Relaxed point defects in Bi2Pb4Se7 (C2/m)

Each is one defect in a periodic cell, named by the atoms that it adds and removes. Nearby atoms may have rearranged, and its site needn't be the most stable one. Unless it was free, the lattice is the bulk crystal's, which may come from another functional.

One Bi vacancy (Bi11Pb24Se42), relaxed in r2SCAN+rVV10:
77
Lattice="-13.5954 0 0.0815 -5.2803 9.0445 -9.3919 -24.1561 0 -18.7023" pbc="T T T"
Se -37.756 9.044 -25.281
Se -34.893 6 -24.078
Pb -28.198 6.092 -24.099
Pb -35.095 9.013 -24.049
Pb -25.423 9.019 -22.815
Pb -32.191 6.03 -22.735
Se -25.487 6.014 -22.675
Se -32.249 9.034 -22.638
Se -29.37 6.052 -21.402
Se -22.592 9.042 -21.423
Se -36.186 3.012 -21.33
Pb -29.564 3.004 -21.231
Pb -36.349 6.016 -21.148
Bi -33.607 2.782 -19.95
Bi -26.798 5.919 -20.036
Bi -19.992 8.897 -20.009
Se -26.875 3.117 -19.886
Se -33.649 6.094 -19.86
Se -30.939 3.152 -18.656
Se -24.159 6.141 -18.702
Se -28.216 0.08 -17.453
Se -21.433 3.137 -17.545
Se -28.241 6.11 -17.48
Bi -21.511 5.944 -17.416
Bi -28.352 2.865 -17.344
Bi -28.334 8.917 -17.322
Pb -18.821 2.948 -16.229
Pb -25.493 0.002 -16.112
Pb -25.558 6.051 -16.139
Se -25.703 3.04 -16.001
Se -18.905 6.023 -16.006
Se -16.055 9.023 -14.769
Se -29.609 3 -14.69
Pb -22.912 2.96 -14.717
Se -22.812 6.03 -14.715
Pb -16.121 6.012 -14.688
Se -22.862 0.018 -14.587
Pb -20.124 6.013 -13.38
Pb -26.91 2.975 -13.345
Se -20.203 3.01 -13.284
Se -13.423 6.006 -13.338
Se -20.208 9.036 -13.276
Pb -13.325 9.024 -13.305
Se -24.083 3.065 -12.014
Se -17.306 6.029 -12.026
Pb -24.237 0.014 -11.902
Pb -17.483 2.974 -11.834
Pb -24.264 6.088 -11.841
Pb -17.404 9.019 -11.722
Bi -21.539 2.899 -10.651
Se -14.769 3.095 -10.559
Bi -14.752 5.9 -10.628
Bi -7.741 8.942 -10.637
Se -21.571 0.1 -10.465
Se -21.605 6.107 -10.494
Se -5.347 9.019 -9.392
Se -12.09 0.086 -9.324
Se -18.871 3.174 -9.309
Se -12.065 6.133 -9.35
Se -16.131 0.024 -8.159
Se -9.376 3.106 -8.174
Se -16.146 5.935 -8.131
Bi -16.255 3.102 -8.017
Bi -9.475 5.909 -8.043
Pb -13.507 0.006 -6.84
Pb -6.686 2.991 -6.833
Pb -13.538 6.084 -6.841
Se -6.838 6.052 -6.681
Se -20.452 0.023 -6.617
Se -13.615 3.03 -6.61
Pb -17.644 0.003 -5.277
Pb -10.852 2.976 -5.293
Se -17.533 3.055 -5.333
Pb -14.835 2.978 -3.987
Se -8.131 3.015 -3.954
Se -5.29 0.04 -2.762
Se -9.475 0.051 -1.153
